Relaxed surfaces of AlSe (P63/mmc)

Miller indices refer to the conventional cell with roughly a = 3.7 Å, c = 16.4 Å. A slab's termination, or an adsorbate's site, needn't be the most stable one. Unless it was free, the lattice is the bulk crystal's, which may come from another functional.

A (0001) slab (4 Al and 4 Se atoms), relaxed in r2SCAN+rVV10:
8
Lattice="3.746 0 0 -1.873 3.2441 0 0 0 27.0294" pbc="T T F"
Se 0 2.163 6.96
Al 1.873 1.081 8.105
Al 1.873 1.081 10.683
Se 0 2.163 11.828
Se 1.873 1.081 15.201
Al 0 2.163 16.346
Al 0 2.163 18.924
Se 1.873 1.081 20.069
